Relaxed structures from a DFT study of an interstitial N2 molecule in amorphous In-Ga-Zn oxide (In:Ga:Zn = 2:1:1)

They can include metastable forms and reference structures, such as a clean host or a free molecule. Learned potentials proposed many of the starting structures, and made any amorphous part.

A periodic cell (Ga18In36N2O99Zn18), relaxed in r2SCAN:
173
Lattice="13.1053 0 0 0 13.1053 0 0 0 13.1053" pbc="T T T"
N 0.127 3.569 0.054
O 4.925 11.339 0.084
O 2.404 1.821 0.259
O 2.348 5.654 0.321
O 10.477 6.799 0.306
In 2.837 10.995 0.428
Zn 11.801 11.545 0.43
O 12.403 1.08 0.514
O 8.906 4.359 0.483
In 11.01 4.702 0.476
O 6.477 0.497 0.575
Ga 1.067 0.56 0.679
In 8.541 13.066 0.658
In 4.408 5.572 0.842
In 7.992 6.309 0.818
Ga 8.98 9.802 0.897
O 7.726 8.406 1.006
In 5.723 2.387 1.091
O 1.849 9.315 1.236
In 1.016 6.969 1.34
O 10.335 12.384 1.526
O 4.87 8.642 1.583
O 12.52 5.614 1.733
O 6.219 5.765 1.904
In 5.428 12.176 2.041
In 11.004 1.307 2.074
O 8.921 1.529 2.089
O 12.658 11.253 2.091
O 4.432 1.23 2.327
In 2.656 2.466 2.296
O 10.93 3.449 2.332
O 12.681 8.193 2.413
Ga 0.464 9.76 2.382
O 3.559 11.199 2.446
O 1.555 0.315 2.461
O 3.904 4.191 2.536
In 10.71 7.61 2.495
O 9.852 9.573 2.508
O 7.02 10.819 2.467
O 6.89 3.052 2.614
In 8.868 3.819 2.624
O 9.221 6.079 2.723
O 0.64 2.858 2.813
O 2.469 7.081 2.831
In 6.561 8.796 2.809
In 3.273 8.988 2.929
In 10.913 11.319 3.307
In 12.594 4.411 3.405
Zn 7.652 1.404 3.603
O 6.322 0.077 3.728
Zn 3.096 5.55 3.705
Zn 2.306 12.012 3.729
In 5.867 4.486 3.758
O 11.608 0.486 3.897
O 1.515 9.928 3.962
In 0.48 1.159 4.144
Zn 7.617 11.645 4.136
Ga 4.677 1.167 4.226
O 2.753 2.025 4.428
O 6.955 7.614 4.437
O 4.788 9.115 4.364
O 7.911 4.536 4.636
O 10.366 7.837 4.681
O 9.422 11.811 4.653
O 4.693 5.808 4.799
In 8.656 6.522 4.829
O 3.925 12.676 4.87
O 8.877 1.853 4.968
O 5.473 2.632 5.041
O 1.729 4.997 5.015
O 11.968 10.445 5.034
O 11.601 5.046 5.052
Zn 10.102 0.441 5.265
Ga 5.147 7.52 5.342
Ga 0.367 9.373 5.338
O 1.13 12.62 5.304
Zn 4.745 10.845 5.4
Ga 2.038 3.252 5.614
O 0.364 7.518 5.606
O 6.633 10.892 5.614
O 0.264 2.641 5.686
Zn 10.38 9.549 5.727
O 3.159 7.72 6.119
Ga 1.858 6.455 6.181
In 8.155 3.214 6.335
In 11.535 6.83 6.262
In 11.988 3.79 6.684
In 2.831 12.857 6.71
O 9.509 6.324 6.796
Zn 4.91 2.546 6.922
O 3.534 10.9 6.875
In 12.854 12.113 6.878
O 11 0.126 6.992
O 5.817 7.337 7.013
O 0.743 10.181 6.986
O 2.949 2.914 7.114
Ga 7.538 10.697 7.114
O 9.337 10.279 7.168
O 10.066 3.256 7.258
O 11.243 8.586 7.388
In 2.572 9.177 7.499
O 6.845 2.07 7.572
O 4.448 0.62 7.822
O 1.133 0.349 7.878
O 7.473 4.669 7.856
O 2.089 5.42 7.867
O 12.289 5.537 7.897
Zn 5.75 5.675 7.862
Zn 6.326 0.267 7.95
O 7.797 12.256 8.121
Zn 10.669 1.73 8.185
O 4.941 4.007 8.429
Ga 8.903 5.681 8.396
O 1.004 7.918 8.363
Zn 5.476 8.478 8.502
O 6.972 9.64 8.486
In 9.99 12.015 8.485
O 12.412 2.771 8.648
Ga 3.078 3.968 8.703
In 9.591 8.756 8.753
In 12.643 9.328 8.812
O 12.076 11.405 8.793
Ga 0.73 6.209 8.853
Ga 0.761 1.679 9.085
Zn 6.683 3.279 9.129
O 3.804 9.166 9.149
O 8.299 7.256 9.251
Zn 3.512 0.582 9.55
O 10.013 0.769 9.691
O 2.361 2.427 9.689
O 5.564 6.731 9.674
O 9.708 4.925 9.846
In 11.639 4.354 9.91
O 9.306 10.574 9.926
O 2.493 12.058 9.966
O 11.217 8.321 10.095
Ga 3.631 10.643 10.191
In 7.215 10.848 10.186
O 5.229 11.494 10.314
O 0.196 5.454 10.431
O 0.113 0.927 10.63
O 3.295 4.689 10.577
O 2.443 7.162 10.609
O 0.69 9.86 10.552
O 7.698 2.843 10.657
Ga 7.098 7.25 10.679
In 0.457 11.944 10.701
Ga 8.519 1.218 10.753
Ga 4.116 6.393 10.762
O 7.397 12.898 10.852
O 4.515 1.29 11.04
O 6.716 8.995 11.244
Ga 1.71 8.622 11.428
Zn 8.645 4.342 11.504
Zn 10.023 11.004 11.624
In 11.443 1.22 11.695
In 3.331 2.834 11.714
Zn 1.611 5.715 11.684
O 11.63 12.097 11.719
O 11.135 3.471 11.774
O 3.249 9.676 11.85
O 7.684 6.036 11.862
In 5.575 12.881 11.87
In 11.499 8.032 12.087
O 9.469 1.15 12.338
N 0.923 3.573 12.405
O 4.843 6.929 12.359
O 0.438 7.692 12.472
In 5.3 9.001 12.743
O 1.3 12.13 12.785
O 4.809 3.68 12.948
O 8.402 11.154 12.861
O 10.664 9.714 12.976

A periodic cell (Ga18In36N2O99Zn18), relaxed in HSE06:
173
Lattice="13.1053 0 0 0 13.1053 0 0 0 13.1053" pbc="T T T"
N 0.148 3.552 0.028
O 4.896 11.374 0.097
O 2.388 1.847 0.285
O 2.349 5.644 0.303
O 10.515 6.805 0.301
In 2.835 11.001 0.448
O 12.398 1.083 0.531
O 8.908 4.385 0.463
In 11.005 4.717 0.459
Zn 11.776 11.54 0.453
O 6.487 0.494 0.581
Ga 1.065 0.574 0.706
In 8.552 13.08 0.663
In 4.399 5.534 0.829
In 7.967 6.306 0.808
Ga 8.992 9.796 0.89
O 7.762 8.39 1.033
In 5.706 2.359 1.101
O 1.848 9.33 1.244
In 1.022 6.949 1.325
O 4.879 8.682 1.569
O 10.331 12.4 1.55
O 12.555 5.571 1.687
O 6.207 5.753 1.88
In 5.428 12.156 2.045
In 11.003 1.31 2.089
O 8.927 1.544 2.088
O 12.64 11.219 2.103
O 4.413 1.231 2.323
In 2.644 2.473 2.317
O 10.912 3.456 2.305
O 12.673 8.16 2.377
Ga 0.453 9.73 2.389
O 1.533 0.323 2.486
O 3.893 4.191 2.532
In 10.693 7.622 2.489
O 9.868 9.576 2.495
O 6.999 10.808 2.494
O 3.556 11.199 2.457
O 6.887 3.061 2.588
In 8.855 3.825 2.576
O 9.223 6.076 2.702
O 2.478 7.087 2.8
In 6.559 8.794 2.794
O 0.639 2.862 2.86
In 3.273 8.989 2.917
In 10.906 11.307 3.314
In 12.561 4.405 3.365
Zn 7.643 1.425 3.604
O 6.315 0.083 3.703
In 5.864 4.474 3.744
Zn 3.103 5.567 3.703
Zn 2.294 12.016 3.736
O 11.612 0.519 3.904
O 1.503 9.905 3.961
In 0.477 1.166 4.176
Ga 4.668 1.161 4.213
Zn 7.599 11.645 4.157
O 2.748 2.025 4.434
O 6.971 7.628 4.422
O 4.778 9.099 4.355
O 7.915 4.525 4.613
O 9.418 11.81 4.638
O 10.356 7.811 4.671
O 4.721 5.821 4.767
In 8.651 6.509 4.802
O 3.919 12.682 4.873
O 8.843 1.815 5.002
O 5.456 2.633 5.013
O 1.772 4.999 5.032
O 11.649 5.032 5.044
O 11.947 10.387 5
Zn 10.105 0.429 5.267
Ga 5.168 7.52 5.33
Ga 0.357 9.365 5.341
O 1.119 12.625 5.33
Zn 4.735 10.831 5.4
Ga 2.045 3.255 5.621
O 0.361 7.514 5.639
O 6.617 10.915 5.646
O 0.285 2.629 5.732
Zn 10.382 9.521 5.748
O 3.151 7.716 6.143
Ga 1.862 6.448 6.192
In 11.528 6.816 6.246
In 8.185 3.227 6.328
In 12 3.788 6.681
In 2.839 12.852 6.707
O 9.512 6.283 6.759
O 3.493 10.891 6.848
Zn 4.915 2.568 6.907
In 12.877 12.128 6.926
O 11.014 0.108 6.995
O 5.805 7.35 7.009
O 0.72 10.176 6.986
O 2.969 2.936 7.117
Ga 7.534 10.691 7.133
O 10.092 3.231 7.233
O 9.325 10.253 7.184
O 11.232 8.551 7.409
O 6.842 2.097 7.538
In 2.548 9.175 7.496
O 4.45 0.607 7.814
O 7.493 4.678 7.85
Zn 6.346 0.288 7.895
O 1.157 0.351 7.895
O 2.077 5.421 7.88
O 12.284 5.53 7.878
Zn 5.774 5.69 7.871
O 7.806 12.264 8.105
Zn 10.694 1.715 8.183
O 4.946 4.029 8.433
Ga 8.919 5.696 8.381
O 0.996 7.929 8.402
Zn 5.448 8.487 8.498
O 6.932 9.666 8.505
In 9.981 12.012 8.477
O 12.417 2.773 8.665
Ga 3.086 3.974 8.707
Ga 0.703 6.209 8.834
In 9.614 8.772 8.784
In 12.639 9.335 8.817
O 12.05 11.387 8.782
Ga 0.766 1.679 9.1
Zn 6.696 3.284 9.108
O 3.781 9.2 9.136
O 8.317 7.273 9.24
Zn 3.525 0.589 9.548
O 9.998 0.755 9.674
O 2.363 2.433 9.693
O 5.57 6.75 9.684
O 9.729 4.94 9.827
In 11.644 4.343 9.92
O 9.287 10.586 9.929
O 2.494 12.072 9.993
O 11.224 8.363 10.123
Ga 3.625 10.657 10.199
In 7.203 10.851 10.196
O 0.179 5.47 10.42
O 5.228 11.485 10.352
O 0.703 9.879 10.55
O 0.096 0.914 10.626
O 7.717 2.835 10.633
O 3.307 4.681 10.586
O 2.475 7.174 10.62
Ga 8.522 1.205 10.745
Ga 7.111 7.272 10.669
Ga 4.129 6.378 10.769
In 0.48 11.95 10.752
O 7.389 12.893 10.862
O 4.498 1.276 11.068
O 6.711 8.999 11.268
Ga 1.718 8.63 11.411
Zn 8.636 4.355 11.477
Zn 10.028 11.01 11.62
In 11.451 1.212 11.716
In 3.334 2.827 11.725
Zn 1.612 5.735 11.662
O 11.644 12.097 11.737
O 11.144 3.474 11.777
O 7.698 6.059 11.849
O 3.251 9.684 11.858
In 5.577 12.883 11.883
In 11.523 8.044 12.101
O 9.477 1.13 12.323
N 0.905 3.537 12.351
O 4.842 6.909 12.371
O 0.456 7.707 12.466
In 5.252 8.982 12.719
O 1.321 12.151 12.81
O 8.423 11.168 12.889
O 4.814 3.651 12.956
O 10.663 9.712 12.966
